Relaxed structures from a DFT study of Hf on Ge's site at the 30° Shockley partial in Ge (Fd-3m)

They can include metastable forms and reference structures, such as a clean host or a free molecule. Learned potentials proposed many of the starting structures, and made any amorphous part.

The defect in the perfect supercell (Ge575Hf, charge -2), relaxed in r2SCAN:
576
Lattice="20.8635 -19.6703 0 20.8635 19.6703 0 0 0 16.0607" pbc="T T T"
Ge 20.864 -17.212 0
Ge 23.181 -16.393 0.001
Ge 16.227 -13.931 0.001
Ge 23.179 -13.936 0
Ge 18.545 -13.112 0.001
Ge 25.496 -13.117 0.002
Ge 11.591 -10.655 -0.001
Ge 18.545 -10.655 0
Ge 25.495 -10.659 0.001
Ge 13.908 -9.835 0.001
Ge 20.862 -9.836 0.001
Ge 27.811 -9.838 0.004
Ge 13.909 -7.378 -0.001
Ge 20.86 -7.379 0
Ge 27.778 -7.378 0.019
Ge 9.274 -6.557 0.001
Ge 16.225 -6.558 0.001
Ge 23.176 -6.557 0.002
Ge 30.086 -6.561 0.021
Ge 9.274 -4.099 -0.001
Ge 16.227 -4.1 -0.001
Ge 23.18 -4.1 0
Ge 30.134 -4.097 -0.001
Ge 37.093 -4.098 0.001
Ge 4.637 -3.279 0.001
Ge 11.591 -3.279 0.001
Ge 18.545 -3.281 0.001
Ge 25.497 -3.278 0.002
Ge 32.441 -3.23 0.021
Ge 4.637 -0.822 -0.001
Ge 11.592 -0.822 -0.001
Ge 18.547 -0.824 -0.001
Ge 25.499 -0.82 0
Ge 32.442 -0.782 0.02
Ge 39.412 -0.819 0
Ge 0.002 0 0.001
Ge 6.955 -0.002 0.001
Ge 13.909 -0.002 0.001
Ge 20.863 -0.002 0.001
Ge 27.816 0.001 0.002
Ge 34.772 0.007 0.004
Ge 6.954 2.455 0
Ge 13.91 2.455 -0.001
Ge 20.865 2.456 -0.001
Ge 27.818 2.459 0
Ge 34.773 2.464 0.001
Ge 9.272 3.274 0.001
Ge 16.229 3.272 0
Ge 23.181 3.278 0.001
Ge 30.133 3.284 0.002
Ge 37.091 3.283 0.002
Ge 9.272 5.731 0
Ge 16.23 5.729 -0.001
Ge 23.183 5.735 -0.001
Ge 30.135 5.74 0
Ge 11.59 6.554 0.001
Ge 18.546 6.554 0.001
Ge 25.499 6.557 0.001
Ge 32.453 6.558 0.001
Ge 11.59 9.012 0
Ge 18.549 9.012 0
Ge 25.501 9.015 -0.001
Ge 13.926 9.795 0.028
Ge 20.866 9.834 0.001
Ge 27.818 9.837 0.001
Ge 20.87 12.292 -0.001
Ge 27.82 12.294 -0.001
Ge 16.268 13.109 0.028
Ge 23.186 13.113 0
Ge 23.184 15.571 -0.001
Ge 18.546 16.392 0.002
Ge 13.981 12.241 0.11
Ge 19.703 -16.392 2.009
Ge 19.703 -13.935 2.008
Ge 26.659 -13.936 2.008
Ge 15.067 -13.111 2.009
Ge 22.02 -13.115 2.009
Ge 15.068 -10.654 2.008
Ge 22.02 -10.658 2.008
Ge 28.975 -10.657 2.008
Ge 10.431 -9.834 2.008
Ge 17.385 -9.835 2.009
Ge 24.336 -9.837 2.01
Ge 10.434 -7.377 2.006
Ge 17.385 -7.378 2.007
Ge 24.322 -7.379 2.015
Ge 31.294 -7.38 2.006
Ge 12.75 -6.557 2.008
Ge 19.701 -6.559 2.008
Ge 26.631 -6.555 2.024
Ge 33.618 -6.561 2.044
Ge 5.797 -4.099 2.007
Ge 12.751 -4.1 2.007
Ge 19.704 -4.102 2.007
Ge 26.655 -4.098 2.01
Ge 33.615 -4.097 2.006
Ge 8.114 -3.279 2.008
Ge 15.068 -3.28 2.008
Ge 22.021 -3.28 2.009
Ge 28.974 -3.277 2.008
Ge 35.932 -3.277 2.009
Ge 1.162 -0.82 2.008
Ge 8.115 -0.822 2.007
Ge 15.069 -0.823 2.007
Ge 22.023 -0.822 2.007
Ge 28.974 -0.817 2.01
Ge 35.932 -0.819 2.008
Ge 3.478 0 2.009
Ge 10.432 -0.002 2.008
Ge 17.387 -0.004 2.008
Ge 24.339 0 2.009
Ge 31.284 0.025 2.024
Ge 38.25 0.001 2.008
Ge 3.478 2.457 2.007
Ge 10.432 2.455 2.008
Ge 17.389 2.453 2.007
Ge 24.341 2.457 2.007
Ge 31.29 2.476 2.015
Ge 38.25 2.458 2.008
Ge 5.795 3.277 2.009
Ge 12.75 3.274 2.009
Ge 19.705 3.276 2.008
Ge 26.658 3.279 2.009
Ge 33.612 3.283 2.01
Ge 12.751 5.731 2.008
Ge 19.707 5.733 2.007
Ge 26.66 5.737 2.007
Ge 33.613 5.74 2.008
Ge 15.076 6.53 2.018
Ge 8.112 6.555 2.008
Ge 22.023 6.556 2.008
Ge 28.976 6.56 2.009
Ge 15.082 8.98 2.027
Ge 22.026 9.014 2.007
Ge 28.978 9.017 2.007
Ge 10.43 9.832 2.009
Ge 17.391 9.831 2.011
Ge 24.342 9.835 2.008
Ge 17.422 12.291 2.027
Ge 24.345 12.293 2.007
Ge 19.73 13.114 2.018
Ge 26.661 13.114 2.008
Ge 19.709 15.572 2.008
Ge 22.026 16.392 2.009
Ge 20.864 -17.213 4.015
Ge 23.181 -16.393 4.016
Ge 16.226 -13.934 4.015
Ge 23.181 -13.935 4.015
Ge 18.543 -13.114 4.016
Ge 25.498 -13.115 4.016
Ge 11.591 -10.654 4.015
Ge 18.544 -10.657 4.015
Ge 25.498 -10.657 4.015
Ge 13.908 -9.834 4.016
Ge 20.86 -9.837 4.017
Ge 27.815 -9.836 4.016
Ge 13.908 -7.377 4.014
Ge 20.855 -7.379 4.018
Ge 27.814 -7.378 4.015
Ge 9.275 -6.557 4.015
Ge 16.224 -6.558 4.015
Ge 23.169 -6.558 4.022
Ge 30.133 -6.557 4.015
Ge 9.274 -4.099 4.014
Ge 16.227 -4.101 4.014
Ge 23.18 -4.1 4.016
Ge 30.136 -4.099 4.014
Ge 37.092 -4.098 4.015
Ge 4.638 -3.278 4.016
Ge 11.591 -3.28 4.016
Ge 18.545 -3.282 4.015
Ge 25.496 -3.277 4.018
Ge 32.453 -3.276 4.014
Ge 4.638 -0.82 4.015
Ge 11.592 -0.822 4.015
Ge 18.547 -0.826 4.013
Ge 25.497 -0.82 4.016
Ge 32.453 -0.816 4.016
Ge 39.41 -0.821 4.015
Ge 0 0 4.016
Ge 6.955 0 4.016
Ge 13.909 -0.003 4.016
Ge 20.863 -0.002 4.015
Ge 27.814 0.002 4.018
Ge 34.771 0.002 4.016
Ge 6.956 2.457 4.015
Ge 13.911 2.454 4.015
Ge 20.865 2.455 4.014
Ge 27.817 2.46 4.016
Ge 34.772 2.459 4.015
Ge 9.273 3.277 4.016
Ge 16.231 3.265 4.019
Ge 23.181 3.277 4.015
Ge 30.131 3.289 4.021
Ge 37.089 3.279 4.016
Ge 9.274 5.735 4.015
Ge 16.235 5.72 4.023
Ge 23.184 5.735 4.014
Ge 30.134 5.745 4.018
Ge 11.591 6.554 4.016
Ge 18.548 6.552 4.017
Ge 25.5 6.557 4.015
Ge 32.453 6.56 4.017
Ge 11.591 9.012 4.015
Ge 18.551 9.011 4.016
Ge 25.502 9.014 4.014
Ge 13.91 9.83 4.018
Ge 20.868 9.833 4.017
Ge 27.818 9.837 4.015
Ge 13.913 12.291 4.037
Ge 20.881 12.291 4.023
Ge 27.823 12.294 4.013
Ge 16.232 13.114 4.018
Ge 23.194 13.114 4.019
Ge 23.186 15.572 4.015
Ge 18.547 16.392 4.016
Ge 19.704 -16.392 6.024
Ge 19.704 -13.935 6.022
Ge 26.659 -13.935 6.022
Ge 15.066 -13.113 6.024
Ge 22.021 -13.114 6.024
Ge 15.067 -10.656 6.022
Ge 22.021 -10.657 6.022
Ge 28.977 -10.656 6.022
Ge 10.431 -9.834 6.024
Ge 17.383 -9.836 6.024
Ge 24.338 -9.836 6.024
Ge 10.433 -7.377 6.022
Ge 17.38 -7.379 6.023
Ge 24.337 -7.378 6.022
Ge 31.292 -7.378 6.022
Ge 12.749 -6.557 6.024
Ge 19.695 -6.559 6.024
Ge 26.655 -6.557 6.024
Ge 33.609 -6.554 6.024
Ge 5.799 -4.098 6.022
Ge 12.75 -4.1 6.022
Ge 19.703 -4.101 6.022
Ge 26.658 -4.099 6.022
Ge 33.612 -4.096 6.022
Ge 8.115 -3.278 6.023
Ge 15.067 -3.281 6.024
Ge 22.02 -3.279 6.024
Ge 28.976 -3.279 6.023
Ge 35.931 -3.278 6.024
Ge 1.161 -0.821 6.022
Ge 8.115 -0.821 6.022
Ge 15.069 -0.824 6.022
Ge 22.021 -0.822 6.022
Ge 28.976 -0.82 6.022
Ge 35.931 -0.82 6.023
Ge 3.478 0 6.023
Ge 10.432 -0.001 6.023
Ge 17.389 -0.011 6.023
Ge 24.338 0.001 6.024
Ge 31.293 0.003 6.024
Ge 38.249 0 6.024
Ge 17.392 2.444 6.022
Ge 3.478 2.458 6.022
Ge 10.433 2.456 6.022
Ge 24.34 2.458 6.022
Ge 31.294 2.461 6.022
Ge 38.25 2.458 6.022
Ge 5.795 3.278 6.024
Ge 12.751 3.275 6.023
Ge 19.706 3.274 6.024
Ge 26.657 3.28 6.024
Ge 33.612 3.28 6.024
Ge 12.751 5.732 6.022
Ge 19.709 5.732 6.022
Ge 26.659 5.738 6.022
Ge 33.613 5.738 6.022
Ge 15.07 6.55 6.024
Ge 8.113 6.556 6.024
Ge 22.026 6.554 6.023
Ge 28.973 6.565 6.024
Ge 15.072 9.009 6.022
Ge 22.028 9.011 6.022
Ge 28.977 9.02 6.023
Ge 10.431 9.834 6.023
Ge 17.388 9.833 6.024
Ge 24.344 9.834 6.023
Ge 17.392 12.292 6.023
Ge 24.355 12.292 6.022
Ge 19.71 13.113 6.024
Ge 26.668 13.115 6.023
Ge 19.708 15.571 6.022
Ge 22.025 16.392 6.023
Ge 20.864 -17.213 8.03
Ge 23.181 -16.392 8.031
Ge 16.226 -13.934 8.03
Ge 23.182 -13.935 8.03
Ge 18.544 -13.114 8.031
Ge 25.499 -13.114 8.031
Ge 11.591 -10.654 8.03
Ge 18.544 -10.657 8.03
Ge 25.499 -10.657 8.03
Ge 13.908 -9.835 8.031
Ge 20.86 -9.837 8.031
Ge 27.816 -9.836 8.031
Ge 13.908 -7.377 8.03
Ge 20.856 -7.379 8.028
Ge 27.814 -7.378 8.029
Ge 9.274 -6.556 8.032
Ge 16.224 -6.558 8.032
Ge 23.17 -6.558 8.026
Ge 30.133 -6.557 8.033
Ge 9.274 -4.099 8.03
Ge 16.227 -4.1 8.03
Ge 23.18 -4.1 8.029
Ge 30.136 -4.099 8.031
Ge 37.093 -4.098 8.029
Ge 4.638 -3.278 8.031
Ge 11.591 -3.28 8.031
Ge 18.544 -3.282 8.032
Ge 25.497 -3.278 8.03
Ge 32.453 -3.277 8.033
Ge 4.639 -0.82 8.029
Ge 11.592 -0.823 8.029
Ge 18.547 -0.825 8.031
Ge 25.498 -0.82 8.029
Ge 32.453 -0.817 8.03
Ge 39.41 -0.821 8.03
Ge 0 0 8.031
Ge 6.955 -0.001 8.031
Ge 13.909 -0.004 8.031
Ge 20.863 -0.002 8.032
Ge 27.815 0.001 8.03
Ge 34.771 0.001 8.031
Ge 6.956 2.457 8.029
Ge 13.911 2.453 8.029
Ge 20.865 2.455 8.031
Ge 27.817 2.46 8.029
Ge 34.772 2.459 8.03
Ge 9.273 3.277 8.031
Ge 16.231 3.264 8.027
Ge 23.181 3.277 8.032
Ge 30.131 3.288 8.026
Ge 37.09 3.279 8.031
Ge 9.274 5.735 8.03
Ge 16.236 5.718 8.021
Ge 23.183 5.735 8.031
Ge 30.134 5.744 8.028
Ge 11.591 6.554 8.03
Ge 18.549 6.552 8.03
Ge 25.5 6.557 8.032
Ge 32.453 6.559 8.031
Ge 11.591 9.012 8.029
Ge 18.551 9.01 8.028
Ge 25.502 9.014 8.03
Ge 13.91 9.83 8.029
Ge 20.868 9.833 8.03
Ge 27.818 9.838 8.032
Ge 13.913 12.29 8.007
Ge 20.883 12.291 8.021
Ge 27.822 12.295 8.031
Ge 16.231 13.114 8.03
Ge 23.195 13.114 8.027
Ge 23.186 15.572 8.029
Ge 18.547 16.392 8.031
Ge 19.704 -16.392 10.038
Ge 19.703 -13.935 10.037
Ge 26.659 -13.936 10.037
Ge 15.067 -13.112 10.038
Ge 22.02 -13.115 10.038
Ge 15.068 -10.655 10.037
Ge 22.02 -10.658 10.037
Ge 28.976 -10.658 10.037
Ge 10.431 -9.834 10.039
Ge 17.385 -9.835 10.039
Ge 24.336 -9.837 10.037
Ge 10.433 -7.377 10.038
Ge 17.384 -7.378 10.038
Ge 24.323 -7.379 10.031
Ge 31.294 -7.38 10.038
Ge 12.749 -6.557 10.039
Ge 19.701 -6.559 10.039
Ge 26.634 -6.556 10.025
Ge 33.619 -6.562 10.002
Ge 5.797 -4.099 10.037
Ge 12.75 -4.1 10.037
Ge 19.704 -4.101 10.038
Ge 26.655 -4.098 10.036
Ge 33.616 -4.098 10.039
Ge 8.114 -3.279 10.039
Ge 15.067 -3.28 10.039
Ge 22.021 -3.28 10.039
Ge 28.975 -3.278 10.039
Ge 35.932 -3.277 10.037
Ge 1.162 -0.82 10.036
Ge 8.115 -0.822 10.037
Ge 15.069 -0.823 10.038
Ge 22.023 -0.822 10.038
Ge 28.974 -0.818 10.036
Ge 35.932 -0.819 10.037
Ge 3.479 0 10.038
Ge 10.432 -0.003 10.038
Ge 17.386 -0.004 10.039
Ge 24.339 -0.001 10.039
Ge 31.285 0.022 10.025
Ge 38.25 0.001 10.039
Ge 3.479 2.457 10.037
Ge 10.432 2.454 10.036
Ge 17.389 2.453 10.037
Ge 24.341 2.457 10.038
Ge 31.29 2.475 10.032
Ge 38.25 2.459 10.037
Ge 5.795 3.277 10.038
Ge 12.75 3.273 10.038
Ge 19.705 3.276 10.039
Ge 26.658 3.279 10.039
Ge 33.612 3.283 10.037
Ge 12.751 5.73 10.036
Ge 19.707 5.733 10.037
Ge 26.659 5.737 10.038
Ge 33.613 5.74 10.037
Ge 15.076 6.528 10.027
Ge 8.113 6.555 10.038
Ge 22.023 6.556 10.039
Ge 28.975 6.56 10.039
Ge 15.084 8.977 10.015
Ge 22.026 9.013 10.037
Ge 28.977 9.017 10.038
Ge 10.43 9.832 10.037
Ge 17.392 9.831 10.036
Ge 24.342 9.835 10.039
Ge 17.425 12.291 10.017
Ge 24.345 12.293 10.037
Ge 19.732 13.114 10.027
Ge 26.661 13.114 10.039
Ge 19.71 15.572 10.036
Ge 22.026 16.393 10.038
Ge 13.987 12.237 11.929
Ge 20.864 -17.212 12.044
Ge 23.181 -16.393 12.046
Ge 16.227 -13.931 12.045
Ge 23.18 -13.936 12.044
Ge 18.545 -13.113 12.046
Ge 25.496 -13.117 12.045
Ge 11.591 -10.654 12.045
Ge 18.545 -10.656 12.045
Ge 25.496 -10.659 12.044
Ge 13.908 -9.835 12.046
Ge 20.862 -9.836 12.046
Ge 27.812 -9.838 12.044
Ge 13.909 -7.377 12.045
Ge 20.86 -7.379 12.045
Ge 27.78 -7.378 12.028
Ge 9.273 -6.556 12.047
Ge 16.225 -6.558 12.047
Ge 23.175 -6.557 12.046
Ge 30.089 -6.562 12.027
Ge 9.274 -4.099 12.045
Ge 16.227 -4.1 12.045
Ge 23.18 -4.1 12.045
Ge 30.135 -4.098 12.046
Ge 37.092 -4.098 12.043
Ge 4.637 -3.279 12.046
Ge 11.591 -3.279 12.046
Ge 18.545 -3.281 12.046
Ge 25.497 -3.279 12.046
Ge 32.442 -3.233 12.028
Ge 4.637 -0.821 12.045
Ge 11.592 -0.822 12.045
Ge 18.546 -0.824 12.045
Ge 25.499 -0.821 12.045
Ge 32.443 -0.785 12.028
Ge 39.412 -0.819 12.044
Ge 0.002 0 12.045
Ge 6.955 -0.002 12.046
Ge 13.909 -0.002 12.047
Ge 20.863 -0.002 12.047
Ge 27.816 0.001 12.046
Ge 34.772 0.006 12.045
Ge 6.955 2.455 12.044
Ge 13.91 2.455 12.045
Ge 20.865 2.456 12.045
Ge 27.817 2.459 12.045
Ge 34.773 2.463 12.044
Ge 9.273 3.274 12.045
Ge 16.229 3.272 12.046
Ge 23.181 3.278 12.047
Ge 30.133 3.284 12.046
Ge 37.091 3.282 12.045
Ge 9.272 5.731 12.044
Ge 16.231 5.729 12.045
Ge 23.183 5.735 12.045
Ge 30.135 5.741 12.045
Ge 11.591 6.554 12.045
Ge 18.546 6.553 12.046
Ge 25.499 6.557 12.046
Ge 32.453 6.559 12.046
Ge 11.591 9.012 12.043
Ge 18.549 9.012 12.044
Ge 25.501 9.015 12.045
Ge 13.928 9.793 12.016
Ge 20.866 9.834 12.046
Ge 27.818 9.836 12.047
Ge 20.871 12.292 12.044
Ge 27.82 12.294 12.045
Ge 16.271 13.109 12.017
Ge 23.186 13.113 12.047
Ge 23.184 15.571 12.045
Ge 18.547 16.392 12.045
Hf 33.611 -6.557 14.048
Ge 19.71 -16.384 14.054
Ge 19.707 -13.928 14.053
Ge 26.647 -13.948 14.053
Ge 15.067 -13.112 14.054
Ge 22.023 -13.112 14.054
Ge 15.068 -10.655 14.053
Ge 22.022 -10.655 14.053
Ge 28.951 -10.689 14.053
Ge 10.431 -9.834 14.054
Ge 17.385 -9.835 14.054
Ge 24.339 -9.835 14.054
Ge 10.433 -7.377 14.053
Ge 17.385 -7.378 14.053
Ge 24.335 -7.378 14.053
Ge 31.153 -7.428 14.056
Ge 12.749 -6.557 14.054
Ge 19.701 -6.558 14.054
Ge 26.65 -6.556 14.055
Ge 5.797 -4.099 14.052
Ge 12.751 -4.1 14.053
Ge 19.704 -4.101 14.053
Ge 26.657 -4.098 14.053
Ge 33.614 -3.949 14.056
Ge 8.114 -3.279 14.054
Ge 15.068 -3.28 14.054
Ge 22.021 -3.28 14.054
Ge 28.974 -3.277 14.054
Ge 35.955 -3.234 14.054
Ge 1.159 -0.823 14.053
Ge 8.115 -0.821 14.053
Ge 15.069 -0.823 14.053
Ge 22.023 -0.822 14.053
Ge 28.976 -0.818 14.053
Ge 35.953 -0.785 14.054
Ge 3.475 -0.004 14.054
Ge 10.432 -0.001 14.054
Ge 17.387 -0.004 14.054
Ge 24.339 0 14.054
Ge 31.291 0.008 14.055
Ge 38.266 0.021 14.054
Ge 3.473 2.452 14.053
Ge 10.433 2.456 14.052
Ge 17.389 2.452 14.052
Ge 24.341 2.457 14.053
Ge 31.293 2.465 14.053
Ge 38.258 2.474 14.053
Ge 5.789 3.268 14.054
Ge 12.75 3.277 14.054
Ge 19.705 3.276 14.054
Ge 26.658 3.279 14.054
Ge 33.612 3.281 14.054
Ge 12.751 5.734 14.052
Ge 19.706 5.734 14.052
Ge 26.659 5.737 14.053
Ge 33.613 5.739 14.053
Ge 8.099 6.532 14.053
Ge 15.07 6.552 14.053
Ge 22.023 6.556 14.054
Ge 28.975 6.56 14.054
Ge 15.073 9.01 14.052
Ge 22.025 9.014 14.052
Ge 28.977 9.017 14.053
Ge 10.396 9.797 14.053
Ge 17.389 9.832 14.054
Ge 24.342 9.835 14.054
Ge 17.392 12.289 14.052
Ge 24.346 12.293 14.052
Ge 19.708 13.112 14.053
Ge 26.661 13.114 14.054
Ge 19.705 15.57 14.053
Ge 22.022 16.39 14.054
